Relaxed structures: Pnma CaSnO3(010) on P-43m Cu3TaS4(100)

2 cells of CaSnO3(010) on 2 of Cu3TaS4(100), with [10-1] along [011]; the film is strained by −1.1% and −4.1% in the plane and +2.2% along its normal. The learned potential PET-MAD placed the film on the substrate, for up to three pairs of terminations. DFT then relaxed up to 6 Å on each side of the interface, with the rest of the substrate held and the rest of the film rigid, and the same atoms of each slab alone.

The interface (20 Ca, 24 Cu, 60 O, 32 S, 20 Sn and 8 Ta atoms), relaxed in r2SCAN+rVV10:
164
Lattice="5.4481 5.4481 0 -5.4481 5.4481 0 0 0 56" pbc="T T F"
Cu 2.723 2.725 7.309
S 1.382 1.383 8.472
S -1.34 4.108 8.467
S 1.344 6.791 8.463
S -1.38 9.514 8.469
Ta -2.722 2.724 9.65
Ta 2.726 2.725 9.841
Cu 0.003 2.796 9.801
Cu 2.644 5.447 9.801
Cu -2.652 5.451 9.799
Cu 0 8.092 9.802
S 4.034 6.858 11.045
S 1.412 9.481 11.046
S 1.392 4.053 11.161
S -1.396 6.84 11.162
Cu 2.723 2.724 12.531
Cu 2.724 8.171 12.453
S 1.391 1.391 13.879
S -1.391 4.057 13.879
S 4.057 4.057 13.879
S 1.391 6.839 13.879
Ta -2.724 2.724 15.213
Cu 0 2.724 15.213
Ta 2.724 2.724 15.213
Cu -2.724 5.448 15.213
Cu 2.724 5.448 15.213
Cu 0 8.172 15.213
S -1.391 1.391 16.546
S -4.057 4.057 16.546
S 1.391 4.057 16.546
S -1.391 6.839 16.546
Cu -2.724 2.724 17.937
Cu 2.724 2.724 17.937
S 1.391 1.391 19.328
S -1.391 4.057 19.328
S 4.057 4.057 19.328
S 1.391 6.839 19.328
Ta -2.724 2.724 20.661
Cu 0 2.724 20.661
Ta 2.724 2.724 20.661
Cu -2.724 5.448 20.661
Cu 2.724 5.448 20.661
Cu 0 8.172 20.661
S -1.391 1.391 21.994
S -4.057 4.057 21.994
S 1.391 4.057 21.994
S -1.391 6.839 21.994
Cu 2.703 2.711 23.42
Cu -2.683 2.765 23.353
S -1.372 4.099 24.745
S 1.412 6.867 24.683
S 1.388 1.415 24.844
S 4.012 4.047 24.784
Ta -2.72 2.748 26.045
Cu 2.648 5.458 26.041
Cu -0.01 8.119 26
Cu -0.008 2.784 26.107
Cu -2.699 5.457 26.098
Ta 2.722 2.741 26.205
S 1.341 4.13 27.417
S -1.319 6.798 27.361
S 4 6.826 27.393
S 1.338 9.447 27.403
Cu 2.192 7.658 28.589
O 1.577 6.88 30.132
Ca -3.51 4.926 30.23
O -1.224 4.94 30.185
O 4.546 5.235 30.212
O -3.645 7.118 30.196
Ca -0.461 2.027 30.26
Ca 2.285 4.655 30.293
Ca -0.785 7.128 30.287
O 0.824 3.687 31.768
O -1.86 8.482 31.757
O 0.916 9.143 31.82
O -1.826 2.819 31.896
Sn 1.891 2.024 32.226
Sn -0.92 4.617 32.174
Sn 4.638 4.71 32.183
Sn 1.844 7.4 32.177
O 2.867 5.674 32.543
O 0.133 6.376 32.496
O -2.523 5.762 32.631
O 0.244 0.932 32.654
Ca -1.149 1.897 34.191
O 2.078 2.545 34.211
O -0.691 4.156 34.195
Ca -3.85 4.741 34.198
Ca 1.577 4.773 34.197
Ca -1.105 7.352 34.187
O 2.001 7.906 34.197
O -0.679 9.615 34.192
O 0.205 0.908 35.77
O -2.52 5.747 35.773
O 2.928 5.747 35.773
O 0.205 6.356 35.77
Sn 1.863 1.966 36.205
Sn -0.861 4.691 36.206
Sn 4.587 4.691 36.206
Sn 1.863 7.414 36.205
O -1.929 3.026 36.642
O 0.796 3.632 36.637
O -1.929 8.474 36.642
O 0.796 9.081 36.637
Ca -0.593 2.036 38.22
Ca -3.317 4.629 38.22
Ca 2.131 4.629 38.22
O -1.035 5.231 38.221
O 4.413 5.231 38.221
O -3.765 6.875 38.22
O 1.683 6.875 38.22
Ca -0.593 7.484 38.22
O -1.926 3.023 39.802
O 0.796 3.631 39.802
O -1.926 8.471 39.802
O 0.796 9.079 39.802
Sn 1.864 1.966 40.237
Sn -0.861 4.69 40.236
Sn 4.587 4.689 40.236
Sn 1.864 7.414 40.237
O 0.207 0.907 40.673
O -2.519 5.747 40.668
O 2.929 5.747 40.668
O 0.207 6.355 40.673
Ca -1.127 1.898 42.251
O 2.043 2.505 42.252
O -0.69 4.151 42.252
Ca -3.854 4.751 42.252
Ca 1.594 4.751 42.252
Ca -1.127 7.346 42.251
O 2.043 7.953 42.252
O -0.69 9.599 42.252
O 0.205 0.908 43.833
O -2.52 5.747 43.836
O 2.928 5.747 43.836
O 0.205 6.356 43.833
Sn 1.861 1.965 44.262
Sn -0.864 4.69 44.263
Sn 4.584 4.69 44.263
Sn 1.861 7.413 44.262
O -1.932 3.026 44.722
O 0.793 3.631 44.716
O -1.932 8.474 44.722
O 0.793 9.079 44.716
Ca -0.601 2.066 46.337
Ca -3.325 4.59 46.337
Ca 2.123 4.59 46.337
O -1.036 5.244 46.263
O 4.412 5.244 46.263
O -3.76 6.86 46.264
O 1.688 6.86 46.264
Ca -0.601 7.514 46.337
O -2.002 3.098 47.896
O 0.718 3.552 47.891
O -2.002 8.546 47.896
O 0.718 9 47.891
Sn -0.833 4.783 48.246
Sn 4.615 4.783 48.246
Sn -3.558 7.319 48.247
Sn 1.89 7.319 48.247
O 0.141 1.013 48.709
O -2.585 5.639 48.702
O 2.863 5.639 48.702
O 0.141 6.461 48.709

The strained slab of Pnma CaSnO3(010) alone (20 Ca, 60 O and 20 Sn atoms), relaxed in r2SCAN+rVV10:
100
Lattice="5.4481 5.4481 0 -5.4481 5.4481 0 0 0 32" pbc="T T F"
O -1.047 5.11 6.736
O 4.401 5.11 6.736
O -3.771 7.021 6.736
O 1.677 7.021 6.736
Ca -0.588 1.849 6.889
Ca -3.312 4.834 6.889
Ca 2.136 4.834 6.889
Ca -0.588 7.297 6.889
O -1.862 2.968 8.383
O 0.861 3.716 8.384
O -1.862 8.416 8.383
O 0.861 9.164 8.384
Sn 1.862 1.999 8.74
Sn -0.862 4.684 8.74
Sn 4.586 4.684 8.74
Sn 1.862 7.447 8.74
O 0.159 0.962 9.132
O -2.565 5.722 9.132
O 2.883 5.722 9.132
O 0.159 6.41 9.132
Ca -1.137 1.924 10.755
O 2.032 2.503 10.758
O -0.694 4.181 10.759
Ca -3.862 4.76 10.757
Ca 1.586 4.76 10.757
Ca -1.137 7.372 10.755
O 2.032 7.951 10.759
O -0.694 9.629 10.759
O 0.198 0.922 12.33
O -2.527 5.761 12.333
O 2.921 5.761 12.333
O 0.198 6.37 12.33
Sn 1.856 1.98 12.764
Sn -0.869 4.705 12.766
Sn 4.579 4.705 12.766
Sn 1.856 7.428 12.764
O -1.936 3.04 13.202
O 0.789 3.647 13.197
O -1.936 8.488 13.202
O 0.789 9.095 13.197
Ca -0.6 2.05 14.78
Ca -3.325 4.643 14.78
Ca 2.123 4.643 14.78
O -1.042 5.245 14.781
O 4.406 5.245 14.781
O -3.773 6.889 14.78
O 1.675 6.889 14.78
Ca -0.6 7.499 14.78
O -1.934 3.037 16.361
O 0.789 3.645 16.361
O -1.934 8.485 16.361
O 0.789 9.093 16.361
Sn 1.857 1.98 16.797
Sn -0.868 4.704 16.796
Sn 4.58 4.704 16.796
Sn 1.857 7.428 16.797
O 0.2 0.921 17.233
O -2.526 5.761 17.228
O 2.922 5.761 17.228
O 0.2 6.369 17.233
Ca -1.134 1.912 18.811
O 2.036 2.519 18.812
O -0.697 4.165 18.812
Ca -3.862 4.766 18.812
Ca 1.586 4.766 18.812
Ca -1.134 7.36 18.811
O 2.036 7.967 18.812
O -0.697 9.614 18.812
O 0.198 0.922 20.392
O -2.527 5.761 20.395
O 2.921 5.761 20.395
O 0.198 6.37 20.392
Sn 1.854 1.979 20.822
Sn -0.871 4.704 20.822
Sn 4.577 4.704 20.822
Sn 1.854 7.427 20.822
O -1.939 3.041 21.281
O 0.786 3.645 21.276
O -1.939 8.489 21.281
O 0.786 9.093 21.276
O -1.043 5.258 22.823
O 4.405 5.258 22.823
O -3.767 6.874 22.823
O 1.681 6.874 22.823
Ca -0.608 2.08 22.897
Ca -3.332 4.604 22.896
Ca 2.116 4.604 22.896
Ca -0.608 7.528 22.897
O -2.01 3.113 24.455
O 0.711 3.566 24.451
O -2.01 8.56 24.455
O 0.711 9.014 24.451
Sn 1.883 1.885 24.806
Sn -0.84 4.797 24.806
Sn 4.608 4.797 24.806
Sn 1.883 7.333 24.806
O 0.134 1.027 25.269
O -2.592 5.653 25.262
O 2.856 5.653 25.262
O 0.134 6.475 25.269

The interface (20 Ca, 24 Cu, 60 O, 32 S, 20 Sn and 8 Ta atoms), relaxed in r2SCAN+rVV10:
164
Lattice="5.4481 5.4481 0 -5.4481 5.4481 0 0 0 56" pbc="T T F"
Cu 2.723 2.725 7.617
S 1.382 1.383 8.78
S -1.34 4.108 8.775
S 1.344 6.791 8.771
S -1.38 9.514 8.778
Ta -2.722 2.724 9.959
Ta 2.726 2.725 10.15
Cu 0.003 2.796 10.11
Cu 2.644 5.447 10.11
Cu -2.652 5.451 10.108
Cu 0 8.092 10.11
S 4.034 6.858 11.353
S 1.412 9.481 11.354
S 1.392 4.053 11.469
S -1.396 6.84 11.47
Cu 2.723 2.724 12.84
Cu 2.724 8.171 12.762
S 1.391 1.391 14.188
S -1.391 4.057 14.188
S 4.057 4.057 14.188
S 1.391 6.839 14.188
Ta -2.724 2.724 15.521
Cu 0 2.724 15.521
Ta 2.724 2.724 15.521
Cu -2.724 5.448 15.521
Cu 2.724 5.448 15.521
Cu 0 8.172 15.521
S -1.391 1.391 16.854
S -4.057 4.057 16.854
S 1.391 4.057 16.854
S -1.391 6.839 16.854
Cu -2.724 2.724 18.245
Cu 2.724 2.724 18.245
S 1.391 1.391 19.636
S -1.391 4.057 19.636
S 4.057 4.057 19.636
S 1.391 6.839 19.636
Ta -2.724 2.724 20.969
Cu 0 2.724 20.969
Ta 2.724 2.724 20.969
Cu -2.724 5.448 20.969
Cu 2.724 5.448 20.969
Cu 0 8.172 20.969
S -1.391 1.391 22.302
S -4.057 4.057 22.302
S 1.391 4.057 22.302
S -1.391 6.839 22.302
Cu -2.712 8.182 23.704
Cu 2.714 8.162 23.697
S -1.358 3.969 25.029
S 1.385 6.893 25.049
S -3.998 6.874 25.062
S -1.41 9.481 25.066
Cu -2.597 5.465 26.24
Cu 2.694 5.463 26.265
Cu 0.011 8.197 26.328
Cu 0.015 2.672 26.367
Ta -2.69 2.721 26.462
Ta 2.728 2.741 26.486
S 1.272 4.205 27.542
S -4.104 4.279 27.509
S 4.124 6.655 27.581
S -1.272 6.751 27.59
Cu -2.276 4.087 28.801
O -0.856 3.226 29.817
O 1.837 2.317 30.037
O 1.902 7.838 29.98
O -0.9 8.722 29.963
Sn 0.959 4.09 30.275
Sn 3.667 6.903 30.309
Sn -1.789 6.98 30.295
Sn 0.858 9.517 30.371
O -2.88 5.185 30.492
O 2.503 5.282 30.726
O -0.237 5.741 30.677
O -0.205 0.313 30.777
Ca -1.541 4.275 32.239
Ca 1.189 6.766 32.226
Ca 1.167 1.395 32.278
O -1.948 1.999 32.298
O 0.721 3.644 32.289
Ca 3.88 4.226 32.279
O -1.976 7.381 32.305
O 0.74 9.042 32.339
O -2.886 5.222 33.838
O -0.155 0.377 33.878
O 2.56 5.234 33.853
O -0.151 5.832 33.866
Sn 0.909 4.169 34.309
Sn -1.811 6.879 34.313
Sn 3.638 6.893 34.305
Sn 0.912 9.608 34.32
O 1.98 2.5 34.726
O -0.746 8.547 34.749
O -0.733 3.101 34.755
O 1.996 7.958 34.766
Ca 0.647 1.501 36.316
Ca -2.074 4.096 36.314
Ca 3.374 4.096 36.314
O -4.352 4.703 36.316
O 1.096 4.703 36.316
O -1.637 6.349 36.315
O 3.811 6.349 36.315
Ca 0.647 6.949 36.316
O 1.981 2.497 37.899
O -0.742 3.105 37.896
O 1.981 7.945 37.899
O -0.742 8.553 37.896
Sn 0.916 4.164 38.33
Sn -1.808 6.889 38.332
Sn 3.64 6.889 38.332
Sn 0.916 9.612 38.33
O -0.15 0.382 38.763
O -2.876 5.223 38.767
O 2.573 5.223 38.767
O -0.15 5.83 38.763
Ca 1.184 1.379 40.346
O 0.736 3.625 40.346
Ca -1.54 4.234 40.346
Ca 3.909 4.234 40.346
Ca 1.184 6.827 40.346
O -1.982 7.428 40.347
O 3.467 7.428 40.347
O 0.736 9.073 40.346
O -0.15 0.38 41.927
O -2.873 5.22 41.927
O 2.575 5.22 41.927
O -0.15 5.828 41.927
Sn 0.917 4.163 42.362
Sn -1.808 6.887 42.362
Sn 3.64 6.887 42.362
Sn 0.917 9.611 42.362
O 1.982 2.497 42.794
O -0.74 3.105 42.799
O 1.982 7.945 42.794
O -0.74 8.553 42.799
Ca 0.647 1.493 44.371
Ca -2.075 4.112 44.37
Ca 3.373 4.112 44.37
O -4.358 4.689 44.369
O 1.09 4.689 44.369
O -1.636 6.364 44.369
O 3.812 6.364 44.369
Ca 0.647 6.941 44.371
O 1.937 2.453 45.997
O -0.788 3.15 45.998
O 1.937 7.901 45.997
O -0.788 8.598 45.998
Sn 0.921 4.182 46.384
Sn -1.804 6.868 46.385
Sn 3.644 6.868 46.385
Sn 0.921 9.63 46.384
O -0.076 0.456 46.742
O -2.801 5.149 46.744
O 2.647 5.149 46.744
O -0.076 5.904 46.742
Ca -1.531 4.032 48.246
Ca 3.917 4.032 48.246
Ca 1.192 1.57 48.25
Ca 1.192 7.018 48.25
O 0.744 3.765 48.396
O -1.98 7.287 48.396
O 3.468 7.287 48.396
O 0.744 9.213 48.396

The strained slab of Pnma CaSnO3(010) alone (20 Ca, 60 O and 20 Sn atoms), relaxed in r2SCAN+rVV10:
100
Lattice="5.4481 5.4481 0 -5.4481 5.4481 0 0 0 32" pbc="T T F"
O 1.929 2.395 6.747
O -0.795 3.199 6.745
O 1.929 7.843 6.746
O -0.795 8.647 6.746
Sn 0.948 4.061 7.205
Sn -1.775 6.98 7.205
Sn 3.672 6.981 7.205
Sn 0.949 9.509 7.205
O -0.232 0.29 7.547
O -2.955 5.303 7.547
O 2.493 5.303 7.546
O -0.232 5.738 7.547
Ca 1.181 1.325 9.099
Ca -1.543 4.269 9.099
Ca 3.905 4.269 9.098
Ca 1.181 6.773 9.099
O -1.978 1.996 9.184
O 0.746 3.599 9.184
O -1.978 7.444 9.184
O 0.745 9.047 9.184
O -0.159 0.367 10.713
O -2.883 5.228 10.71
O 2.565 5.228 10.71
O -0.159 5.815 10.713
Sn 0.918 4.157 11.182
Sn -1.807 6.885 11.182
Sn 3.641 6.885 11.182
Sn 0.918 9.605 11.182
O 1.999 2.506 11.632
O -0.724 3.089 11.631
O 1.999 7.954 11.632
O -0.724 8.537 11.632
Ca 0.652 1.498 13.186
Ca -2.069 4.093 13.185
Ca 3.379 4.093 13.185
O -4.346 4.7 13.186
O 1.101 4.7 13.186
O -1.632 6.346 13.185
O 3.816 6.346 13.185
Ca 0.652 6.947 13.186
O 1.986 2.494 14.769
O -0.737 3.103 14.766
O 1.986 7.942 14.769
O -0.737 8.551 14.766
Sn 0.921 4.161 15.2
Sn -1.803 6.886 15.202
Sn 3.645 6.886 15.202
Sn 0.921 9.609 15.2
O -0.145 0.38 15.633
O -2.87 5.221 15.638
O 2.578 5.221 15.638
O -0.145 5.828 15.633
Ca 1.189 1.376 17.216
O -1.976 1.978 17.217
O 0.741 3.622 17.216
Ca -1.534 4.231 17.216
Ca 3.914 4.231 17.216
Ca 1.189 6.825 17.216
O -1.976 7.426 17.217
O 0.741 9.07 17.216
O -0.145 0.378 18.797
O -2.868 5.218 18.797
O 2.58 5.218 18.797
O -0.145 5.826 18.797
Sn 0.922 4.161 19.233
Sn -1.802 6.885 19.232
Sn 3.645 6.885 19.232
Sn 0.922 9.609 19.233
O 1.988 2.494 19.664
O -0.735 3.102 19.669
O 1.988 7.942 19.664
O -0.735 8.55 19.669
Ca 0.652 1.49 21.241
Ca -2.07 4.11 21.24
Ca 3.378 4.11 21.24
O -4.353 4.687 21.239
O 1.095 4.687 21.239
O -1.631 6.361 21.24
O 3.817 6.361 21.24
Ca 0.652 6.938 21.241
O 1.942 2.45 22.867
O -0.782 3.148 22.868
O 1.942 7.898 22.867
O -0.782 8.596 22.868
Sn 0.926 4.18 23.255
Sn -1.799 6.866 23.255
Sn 3.649 6.866 23.255
Sn 0.926 9.628 23.255
O -0.071 0.453 23.613
O -2.796 5.146 23.614
O 2.652 5.146 23.614
O -0.071 5.901 23.613
Ca 1.197 1.567 25.12
Ca -1.526 4.029 25.117
Ca 3.922 4.029 25.117
Ca 1.197 7.015 25.12
O 0.749 3.763 25.266
O -1.975 7.284 25.266
O 3.473 7.284 25.266
O 0.749 9.211 25.266
